Relaxed structures from a DFT study of one Au atom on free-standing pristine monolayer 1T-PtSe2

They can include metastable forms and reference structures, such as a clean host or a free molecule. Learned potentials proposed many of the starting structures, and made any amorphous part.

A slab (AuPt16Se32, net moment 1 μB), relaxed in r2SCAN+rVV10:
49
Lattice="14.737 0 0 -7.3685 12.7626 0 0 0 17" pbc="T T F"
Se 0.943 2.629 6.346
Se 12.018 2.629 6.345
Se 4.661 2.651 6.288
Se 8.301 2.651 6.288
Se -0.888 5.829 6.334
Se 2.789 5.833 6.323
Se 6.48 5.803 6.288
Se 10.173 5.833 6.323
Se -2.73 9.02 6.334
Se 0.954 9.019 6.334
Se 4.641 9.034 6.346
Se 8.32 9.034 6.345
Se -4.586 12.205 6.345
Se -0.888 12.201 6.323
Se 2.81 12.205 6.345
Se 6.48 12.21 6.357
Pt 2.809 1.582 7.648
Pt 6.481 1.579 7.627
Pt 10.153 1.582 7.648
Pt 4.642 4.763 7.627
Pt 8.319 4.763 7.627
Pt 6.481 7.942 7.648
Pt -0.888 1.575 7.686
Pt -2.731 4.766 7.659
Pt 0.955 4.766 7.659
Pt -4.572 7.955 7.659
Pt -0.888 7.956 7.66
Pt 2.796 7.955 7.659
Pt -6.414 11.146 7.686
Pt -2.73 11.147 7.659
Pt 0.954 11.147 7.659
Pt 4.638 11.146 7.686
Se 0.933 0.499 9.034
Se 4.648 0.521 8.971
Se 8.313 0.521 8.971
Se 12.028 0.499 9.035
Se -0.888 3.709 8.997
Se 2.81 3.705 8.971
Se 6.481 3.702 8.953
Se 10.151 3.705 8.971
Se -2.732 6.891 8.984
Se 0.956 6.891 8.984
Se 4.643 6.879 8.971
Se 8.318 6.879 8.971
Se -4.566 10.079 8.997
Se -0.888 10.086 8.984
Se 2.79 10.08 8.997
Se 6.481 10.107 9.035
Au 6.48 12.209 10.712

A slab (AuPt16Se32, net moment 1 μB), relaxed in r2SCAN+rVV10:
49
Lattice="14.737 0 0 -7.3685 12.7626 0 0 0 17" pbc="T T F"
Se 11.83 2.754 6.576
Se 10.071 5.875 6.625
Se 8.271 2.687 6.654
Se 2.74 5.843 6.74
Se -0.913 5.85 6.691
Se 6.396 5.88 6.714
Se -2.76 9.061 6.715
Se 0.928 9.052 6.726
Se -0.923 12.227 6.719
Se 2.789 12.235 6.736
Se 4.505 2.657 6.756
Se 4.602 9.077 6.765
Se 8.245 9.117 6.757
Se 0.907 2.561 6.884
Se -4.6 12.238 6.858
Se 6.499 12.246 6.877
Pt 6.439 1.615 8.003
Pt 10.098 1.648 8.004
Pt 13.634 1.676 7.981
Pt 8.254 4.809 7.994
Pt 11.925 4.826 7.964
Pt -0.919 7.976 8.033
Pt 10.12 7.982 8.008
Pt 0.901 4.771 8.068
Pt 4.575 4.795 8.068
Pt 2.75 7.979 8.061
Pt 6.429 7.993 8.074
Pt -2.729 11.155 8.095
Pt 0.932 11.179 8.051
Pt 4.609 11.164 8.117
Pt 2.794 1.576 8.223
Pt -6.383 11.147 8.224
Se 8.277 0.571 9.342
Se -1.015 3.764 9.333
Se 10.1 3.769 9.309
Se -2.785 6.917 9.326
Se 8.29 6.912 9.347
Se 4.725 0.52 9.442
Se 6.441 3.729 9.35
Se 2.745 3.755 9.449
Se 0.904 6.908 9.37
Se 4.591 6.916 9.394
Se -4.52 10.01 9.44
Se -0.886 10.087 9.384
Se 2.743 10.096 9.402
Se 11.794 0.489 9.509
Se 6.442 10.096 9.466
Se 1.638 0.136 9.964
Au 14.116 0.688 10.424

A slab (AuPt16Se32, net moment 1 μB), relaxed in r2SCAN+rVV10:
49
Lattice="14.737 0 0 -7.3685 12.7626 0 0 0 17" pbc="T T F"
Se 5.981 12.548 6.53
Se 11.481 3.01 6.737
Se 8.055 2.736 7.044
Se 2.649 12.263 7.005
Se 0.975 2.683 7.113
Se -0.907 5.883 7.135
Se 10.028 5.926 7.107
Se 4.642 9.049 7.134
Se 4.469 2.599 7.236
Se 2.76 5.86 7.174
Se 6.372 5.878 7.158
Se 0.953 9.038 7.182
Se -0.938 12.196 7.235
Se -2.702 9.026 7.312
Se 8.36 9.084 7.382
Se -4.529 12.046 7.534
Pt 13.416 1.991 7.876
Pt 9.972 1.689 8.246
Pt 4.576 11.268 8.286
Pt 8.209 4.817 8.443
Pt 11.899 4.853 8.381
Pt 6.388 1.589 8.511
Pt 0.928 4.782 8.475
Pt 4.559 4.773 8.511
Pt 2.806 7.991 8.487
Pt 6.437 7.982 8.525
Pt 0.978 11.176 8.484
Au 7.357 12.76 8.509
Pt -4.535 7.912 8.616
Pt -0.844 7.948 8.553
Pt 2.787 1.498 8.715
Pt -2.607 11.077 8.749
Pt -6.05 10.773 9.123
Se 11.89 0.721 9.466
Se -0.997 3.681 9.617
Se 10.067 3.738 9.683
Se 8.303 0.569 9.759
Se 6.413 3.726 9.814
Se 0.993 6.887 9.84
Se 4.604 6.904 9.825
Se 2.895 10.165 9.763
Se 2.724 3.717 9.866
Se -2.663 6.84 9.89
Se 8.274 6.881 9.863
Se 6.391 10.078 9.892
Se 4.718 0.501 9.992
Se -0.69 10.029 9.952
Se -4.114 9.756 10.259
Se 1.385 0.216 10.47

A slab (AuPt16Se32, net moment 1 μB), relaxed in r2SCAN+rVV10:
49
Lattice="14.737 0 0 -7.3685 12.7626 0 0 0 17" pbc="T T F"
Se 4.589 2.654 6.348
Se 8.287 2.651 6.324
Se 11.986 2.654 6.348
Se -0.911 5.842 6.347
Se 2.75 5.841 6.347
Se 6.468 5.864 6.288
Se 10.107 5.864 6.288
Se -2.757 9.046 6.325
Se 0.919 9.041 6.336
Se 4.595 9.047 6.325
Se 8.288 9.014 6.288
Se -4.61 12.247 6.349
Se -0.923 12.232 6.337
Se 2.761 12.231 6.336
Se 6.447 12.246 6.349
Se 0.919 2.659 6.36
Pt 4.616 4.794 7.649
Pt 8.288 4.792 7.627
Pt 11.959 4.794 7.649
Pt 6.449 7.976 7.627
Pt 10.126 7.976 7.628
Pt 8.287 11.153 7.649
Pt 2.761 1.597 7.689
Pt 6.446 1.597 7.662
Pt 10.129 1.597 7.661
Pt 13.813 1.596 7.689
Pt 0.919 4.788 7.688
Pt -0.924 7.978 7.661
Pt 2.762 7.978 7.661
Pt -2.765 11.168 7.661
Pt 0.919 11.168 7.663
Pt 4.603 11.168 7.662
Se 4.609 0.53 9
Se 8.288 0.535 8.986
Se 11.965 0.53 9
Se 0.919 0.558 9.038
Se -0.903 3.713 9.036
Se 2.74 3.712 9.037
Se 6.455 3.735 8.972
Se 10.12 3.734 8.971
Se -2.78 6.917 8.972
Se 0.919 6.921 8.998
Se 4.618 6.917 8.972
Se 8.287 6.914 8.953
Se -4.612 10.091 8.972
Se -0.925 10.103 8.987
Se 2.763 10.103 8.987
Se 6.45 10.09 8.972
Au 0.926 2.655 10.712

A slab (AuPt16Se32, net moment 1 μB), relaxed in r2SCAN+rVV10:
49
Lattice="14.737 0 0 -7.3685 12.7626 0 0 0 17" pbc="T T F"
Se 8.236 2.698 6.627
Se 11.819 2.735 6.577
Se -0.912 5.824 6.737
Se 6.395 5.88 6.716
Se 10.1 5.85 6.657
Se -2.761 9.044 6.722
Se 0.915 9.028 6.728
Se 4.601 9.065 6.743
Se -0.938 12.217 6.717
Se 2.767 12.222 6.694
Se 4.515 2.659 6.76
Se 2.73 5.834 6.768
Se 8.24 9.127 6.759
Se 0.932 2.607 6.879
Se -4.61 12.222 6.863
Se 6.527 12.295 6.893
Pt 6.437 1.602 8.01
Pt 10.072 1.617 7.966
Pt 13.653 1.716 7.985
Pt 8.252 4.805 7.996
Pt 11.912 4.786 8.005
Pt 10.111 7.973 8.005
Pt 0.923 11.165 8.035
Pt 0.926 4.784 8.12
Pt 4.582 4.793 8.077
Pt -0.925 7.961 8.053
Pt 2.755 7.987 8.064
Pt 6.424 7.998 8.072
Pt -2.736 11.143 8.098
Pt 4.609 11.193 8.073
Pt 2.812 1.55 8.227
Pt -6.415 11.15 8.229
Se 8.274 0.548 9.328
Se 11.891 0.596 9.336
Se 6.449 3.723 9.349
Se 10.075 3.725 9.31
Se -2.803 6.903 9.344
Se 4.728 0.505 9.442
Se 0.918 6.935 9.404
Se 4.595 6.923 9.397
Se 8.282 6.915 9.353
Se -4.534 10.004 9.446
Se -0.889 10.08 9.386
Se 2.759 10.121 9.372
Se 2.766 3.731 9.468
Se -0.974 3.906 9.518
Se 6.41 10.102 9.454
Se 1.622 0.108 9.971
Au 0.021 1.797 10.423

A slab (AuPt16Se32, net moment 1 μB), relaxed in r2SCAN+rVV10:
49
Lattice="14.737 0 0 -7.3685 12.7626 0 0 0 17" pbc="T T F"
Se 11.962 2.65 6.346
Se 0.943 2.674 6.29
Se 4.581 2.672 6.29
Se 8.297 2.652 6.347
Se 2.76 5.823 6.288
Se -0.93 5.855 6.325
Se 6.454 5.855 6.324
Se 10.129 5.851 6.334
Se -2.766 9.041 6.336
Se 8.288 9.04 6.335
Se 0.921 9.055 6.346
Se 4.601 9.057 6.347
Se -4.607 12.224 6.325
Se -0.91 12.229 6.347
Se 6.431 12.228 6.346
Se 2.761 12.232 6.357
Pt 2.761 1.601 7.63
Pt 0.923 4.785 7.63
Pt 4.599 4.785 7.628
Pt 2.761 7.964 7.649
Pt -0.91 1.604 7.65
Pt 6.433 1.604 7.652
Pt 10.128 1.597 7.686
Pt -2.765 4.787 7.659
Pt 8.287 4.787 7.66
Pt -0.923 7.977 7.66
Pt 6.444 7.978 7.66
Pt 10.129 7.978 7.662
Pt -6.449 11.169 7.659
Pt -2.766 11.169 7.66
Pt 0.918 11.169 7.685
Pt 4.603 11.169 7.687
Se 0.929 0.543 8.973
Se 4.593 0.543 8.973
Se 8.308 0.521 9.034
Se 11.949 0.523 9.035
Se -0.91 3.727 8.972
Se 2.762 3.724 8.955
Se 6.431 3.729 8.973
Se 10.13 3.73 8.997
Se -2.763 6.912 8.986
Se 0.924 6.902 8.972
Se 4.598 6.9 8.971
Se 8.284 6.913 8.986
Se -4.607 10.108 8.985
Se -0.929 10.101 8.998
Se 2.76 10.129 9.034
Se 6.451 10.102 8.998
Au 2.771 12.228 10.712

A slab (AuPt16Se32, net moment 1 μB), relaxed in r2SCAN+rVV10:
49
Lattice="14.737 0 0 -7.3685 12.7626 0 0 0 17" pbc="T T F"
Se 5.872 10.584 6.179
Au 6.434 12.328 7.847
Se 4.779 9.231 7.89
Se 6.465 5.89 8.042
Se 12.024 2.634 8.131
Se 0.897 2.652 8.138
Se 4.609 2.693 8.085
Se 8.31 2.683 8.09
Se -0.923 5.868 8.108
Se 2.735 5.882 8.082
Se 10.157 5.886 8.096
Se -2.755 9.068 8.094
Se 0.894 9.064 8.073
Se 8.352 9.118 8.061
Se -4.621 12.283 8.1
Se -0.919 12.26 8.097
Se 2.787 12.27 8.092
Pt 6.492 8.048 9.331
Pt 2.775 1.636 9.436
Pt 6.455 1.631 9.413
Pt 10.145 1.618 9.435
Pt -2.752 4.797 9.432
Pt 0.91 4.809 9.441
Pt 4.612 4.838 9.383
Pt 8.297 4.822 9.396
Pt -4.595 8.014 9.427
Pt -0.926 7.998 9.429
Pt 2.716 7.997 9.39
Pt -6.422 11.222 9.449
Pt -2.763 11.202 9.418
Pt 0.93 11.197 9.404
Pt 4.607 11.2 9.427
Pt -0.895 1.581 9.505
Se 4.619 7.006 10.642
Se 4.619 0.57 10.747
Se 8.294 0.561 10.746
Se 2.786 3.775 10.742
Se 6.45 3.773 10.718
Se 10.128 3.755 10.747
Se 8.278 6.951 10.713
Se -4.592 10.132 10.743
Se -0.914 10.128 10.743
Se 2.776 10.105 10.686
Se 6.467 10.136 10.718
Se 11.973 0.524 10.779
Se 0.948 0.553 10.788
Se -0.926 3.818 10.821
Se -2.75 6.924 10.781
Se 0.836 6.902 10.807

A slab (AuPt16Se32, net moment 1 μB), relaxed in r2SCAN+rVV10:
49
Lattice="14.737 0 0 -7.3685 12.7626 0 0 0 17" pbc="T T F"
Se 2.769 5.787 6.628
Se 4.591 8.871 6.577
Se 4.603 2.601 6.717
Se -0.943 5.845 6.718
Se 6.43 5.825 6.657
Se 10.134 5.853 6.722
Se -2.778 9.044 6.727
Se 0.914 9.051 6.695
Se 8.27 9.064 6.737
Se -0.904 12.218 6.744
Se 0.874 2.584 6.76
Se 8.338 2.575 6.76
Se -4.637 12.213 6.768
Se 11.962 2.663 6.863
Se 2.857 12.271 6.894
Se 6.406 12.269 6.879
Pt 4.601 4.747 7.996
Pt 0.919 4.776 8.011
Pt 8.274 4.773 8.006
Pt 2.75 7.917 7.967
Pt 6.415 7.926 8.005
Pt -0.924 7.983 8.035
Pt 4.627 10.968 7.986
Pt 2.756 1.575 8.077
Pt 6.453 1.568 8.072
Pt -2.773 4.825 8.098
Pt 10.114 7.984 8.053
Pt -6.449 11.175 8.12
Pt -2.76 11.158 8.064
Pt 0.943 11.161 8.074
Pt 10.131 1.635 8.23
Pt -0.938 1.663 8.227
Se 2.762 3.727 9.349
Se 0.925 6.895 9.329
Se 4.578 6.866 9.31
Se 8.259 6.887 9.344
Se 2.775 10.004 9.337
Se 4.607 0.521 9.398
Se 6.443 3.718 9.353
Se -0.885 3.845 9.442
Se 10.078 3.837 9.446
Se -2.77 6.956 9.386
Se -4.59 10.094 9.403
Se -0.91 10.095 9.373
Se 0.928 0.533 9.468
Se 8.267 0.504 9.455
Se 6.581 9.968 9.52
Se 11.956 1.354 9.971
Au 5.253 11.886 10.423

A slab (AuPt16Se32, net moment 1 μB), relaxed in r2SCAN+rVV10:
49
Lattice="14.737 0 0 -7.3685 12.7626 0 0 0 17" pbc="T T F"
Se 2.688 12.185 6.302
Se 8.152 2.671 6.379
Se 11.896 2.686 6.404
Se 6.365 5.8 6.439
Se 10.096 5.777 6.39
Se 4.549 8.912 6.38
Se -2.793 9.021 6.42
Se 0.882 8.993 6.436
Se 8.21 9.044 6.39
Se 6.435 12.147 6.406
Se -0.979 12.218 6.435
Se -0.902 5.806 6.548
Se -4.631 12.265 6.549
Se 4.5 2.641 6.56
Se 2.696 5.763 6.56
Se 0.725 2.543 7.059
Pt 10.025 1.592 7.576
Pt 4.551 11.073 7.576
Pt 8.241 4.752 7.742
Pt 6.396 7.948 7.742
Pt 10.081 7.945 7.7
Pt 0.888 11.146 7.714
Pt 6.42 1.569 7.787
Pt 11.932 4.769 7.794
Pt -0.957 7.97 7.79
Pt 2.728 7.963 7.788
Pt -2.785 11.136 7.79
Pt 8.256 11.137 7.796
Pt 4.567 4.762 7.867
Pt 2.794 1.524 8.032
Pt 0.876 4.844 8.032
Au 12.49 0.828 8.27
Se 8.331 0.503 9.022
Se 10.079 3.631 9.029
Se 8.258 6.893 9.049
Se 6.344 10.101 9.03
Se 2.761 10.15 9.022
Se 6.445 3.695 9.133
Se -2.845 6.923 9.08
Se 4.582 6.921 9.133
Se -4.634 10.024 9.08
Se -0.932 10.095 9.096
Se 4.698 0.45 9.191
Se 0.898 7.03 9.191
Se 2.795 3.739 9.329
Pt -0.199 2.009 9.362
Se 1.308 0.153 9.502
Se -1.056 4.241 9.499
Se 12.806 1.014 10.698

A slab (AuPt16Se32, net moment 1 μB), relaxed in r2SCAN+rVV10:
49
Lattice="14.737 0 0 -7.3685 12.7626 0 0 0 17" pbc="T T F"
Se -0.914 5.854 6.732
Se 2.814 5.868 6.748
Se 10.092 5.868 6.747
Se 1.08 2.652 6.774
Se 4.566 2.661 6.815
Se 8.342 2.661 6.815
Se 11.826 2.655 6.771
Se 6.454 5.875 6.797
Se -2.761 9.065 6.796
Se 0.932 9.065 6.797
Se 4.637 9.107 6.833
Se 8.27 9.108 6.832
Se -0.914 12.226 6.826
Se -4.601 12.246 6.903
Se 2.773 12.246 6.903
Se 6.454 12.226 6.884
Pt -0.917 1.729 7.826
Pt 6.454 1.609 8.113
Pt 0.96 4.8 8.054
Pt 4.616 4.803 8.123
Pt 8.292 4.803 8.123
Pt 11.948 4.802 8.053
Pt -4.603 7.985 8.105
Pt -0.914 7.973 8.097
Pt 2.774 7.985 8.106
Pt 6.454 8 8.149
Pt 2.8 1.601 8.24
Pt 10.11 1.601 8.238
Pt -2.745 11.163 8.173
Pt 0.917 11.163 8.173
Pt -6.409 11.169 8.251
Pt 4.58 11.169 8.251
Se -0.916 3.711 9.293
Se 6.454 3.73 9.45
Se -2.76 6.905 9.402
Se 0.93 6.904 9.402
Se 4.607 6.922 9.448
Se 8.301 6.922 9.447
Se 4.686 0.534 9.51
Se 8.224 0.535 9.51
Se 2.768 3.777 9.468
Se 10.14 3.778 9.467
Se -4.559 10.045 9.499
Se 2.731 10.045 9.5
Se -0.914 10.069 9.471
Se 6.454 10.104 9.537
Se 1.444 0.263 9.932
Se 11.466 0.264 9.931
Au 13.824 0.657 10.268

A slab (AuPt16Se32, net moment 1 μB), relaxed in r2SCAN+rVV10:
49
Lattice="14.737 0 0 -7.3685 12.7626 0 0 0 17" pbc="T T F"
Se 2.76 5.819 6.749
Se 0.908 9.052 6.732
Se -0.971 12.274 6.745
Se 0.866 2.617 6.831
Se 8.3 2.632 6.812
Se 4.572 2.661 6.795
Se -0.95 5.847 6.796
Se 6.413 5.902 6.814
Se 10.126 5.865 6.825
Se 4.68 8.93 6.782
Se -2.797 9.045 6.795
Se -4.689 12.234 6.83
Se 2.676 12.381 6.767
Se 11.952 2.661 6.901
Se 8.264 9.048 6.903
Se 6.441 12.247 6.88
Pt 4.476 11.123 7.825
Pt 2.732 1.598 8.149
Pt 6.419 1.605 8.119
Pt 0.906 4.793 8.105
Pt 4.582 4.788 8.122
Pt 8.268 4.792 8.112
Pt -0.927 7.992 8.095
Pt 2.758 7.957 8.057
Pt -2.784 11.18 8.103
Pt 0.88 11.202 8.052
Pt 10.101 1.63 8.236
Pt 13.789 1.635 8.248
Pt -2.775 4.811 8.172
Pt -4.605 7.982 8.173
Pt 6.449 7.961 8.243
Pt 8.292 11.152 8.25
Se 2.763 10.128 9.293
Se 4.589 0.537 9.445
Se 2.742 3.736 9.447
Se 6.431 3.732 9.448
Se 0.919 6.93 9.402
Se -0.927 10.124 9.4
Se 0.911 0.545 9.535
Se 8.231 0.517 9.464
Se -0.9 3.798 9.498
Se 10.083 3.796 9.508
Se -2.742 6.944 9.47
Se 4.547 6.899 9.469
Se 8.317 6.859 9.511
Se -4.545 10.113 9.498
Se 11.937 1.12 9.928
Se 6.931 9.801 9.935
Au 5.414 11.647 10.268

A slab (AuPt16Se32, net moment 1 μB), relaxed in r2SCAN+rVV10:
49
Lattice="14.737 0 0 -7.3685 12.7626 0 0 0 17" pbc="T T F"
Se -6.583 12.56 6.181
Au 6.362 12.175 7.849
Se -4.865 12.288 7.894
Se 4.554 2.658 8.043
Se 8.25 2.65 8.087
Se 11.929 2.623 8.101
Se 0.814 2.677 8.061
Se -0.957 5.846 8.094
Se 10.097 5.841 8.098
Se 2.711 5.857 8.096
Se 6.408 5.859 8.092
Se -2.779 9.011 8.075
Se 0.898 9.034 8.107
Se 8.235 9.046 8.094
Se 4.594 9.101 8.131
Se -0.945 12.195 8.084
Se 2.773 12.218 8.137
Pt 2.672 1.602 9.332
Pt 6.391 1.58 9.384
Pt 10.083 1.589 9.437
Pt 13.748 1.594 9.45
Pt 0.876 4.78 9.427
Pt 4.562 4.779 9.397
Pt 8.246 4.779 9.415
Pt 11.936 4.773 9.419
Pt -0.946 7.965 9.429
Pt 2.739 7.985 9.431
Pt 6.413 7.981 9.436
Pt 10.093 7.974 9.406
Pt -2.766 11.121 9.394
Pt 0.898 11.15 9.44
Pt 8.252 11.156 9.43
Pt 4.596 11.201 9.505
Se 4.51 0.503 10.644
Se 0.876 0.537 10.72
Se 8.225 0.529 10.743
Se -0.96 3.724 10.744
Se 2.727 3.697 10.714
Se 6.394 3.704 10.72
Se 10.084 3.72 10.748
Se -2.796 6.911 10.744
Se 4.57 6.898 10.747
Se 8.254 6.907 10.747
Se -4.621 10.118 10.689
Se 11.933 0.548 10.788
Se 0.896 6.923 10.78
Se -0.877 10.04 10.806
Se 2.675 10.056 10.819
Se 6.446 10.111 10.781

A slab (AuPt16Se32, net moment 1 μB), relaxed in r2SCAN+rVV10:
49
Lattice="14.737 0 0 -7.3685 12.7626 0 0 0 17" pbc="T T F"
Au 13.007 1.116 6.732
Se 11.488 2.964 7.072
Se 6.472 11.64 7.065
Se 8.22 2.659 7.5
Se 6.418 5.827 7.528
Se -0.872 5.873 7.535
Se 10.1 5.908 7.491
Se -2.757 9.04 7.55
Se 4.574 8.972 7.5
Se 8.329 8.97 7.488
Se 2.763 12.227 7.462
Se -4.559 12.256 7.529
Se 4.597 2.649 7.596
Se 2.755 5.845 7.598
Se 0.931 9.038 7.553
Se -0.916 12.236 7.551
Se 0.907 2.654 7.707
Pt 4.623 11.136 8.748
Pt 10.117 1.619 8.75
Pt -2.771 4.809 8.764
Pt 8.28 4.789 8.827
Pt 6.449 7.959 8.826
Pt -6.428 11.139 8.756
Pt 2.789 1.571 8.943
Pt 6.455 1.593 8.893
Pt 0.918 4.821 8.948
Pt 4.602 4.78 8.903
Pt -4.594 7.979 8.886
Pt -0.909 7.986 8.878
Pt 2.769 7.982 8.895
Pt -2.747 11.169 8.875
Pt 0.941 11.176 8.85
Pt -0.811 1.668 9.175
Se 11.969 0.526 10.116
Se 10.146 3.723 10.099
Se 6.46 10.109 10.095
Se 0.986 0.393 10.218
Se 4.641 0.499 10.249
Se 8.359 0.54 10.167
Se 6.471 3.727 10.202
Se -0.999 3.856 10.235
Se -2.739 6.872 10.186
Se 4.624 6.925 10.203
Se 8.286 6.907 10.173
Se -4.627 10.141 10.183
Se -0.901 10.114 10.203
Se 2.809 10.157 10.168
Se 2.767 3.721 10.268
Se 0.915 6.961 10.254
